Relaxed crystal structures

Rb5TbO4 (Pmmn), relaxed in r2SCAN+rVV10:
{"group": "Pmmn", "origin": 2, "cell": {"a": 8.453, "b": 8.929, "c": 6.556}, "sites": [["Rb", "2a", 0.25, 0.25, 0.1637], ["Rb", "8g", 0.0151, 0.5608, 0.2602], ["Tb", "2b", 0.25, 0.75, 0.7856], ["O", "4e", 0.25, 0.5439, 0.9635], ["O", "4f", 0.5315, 0.25, 0.388]]}
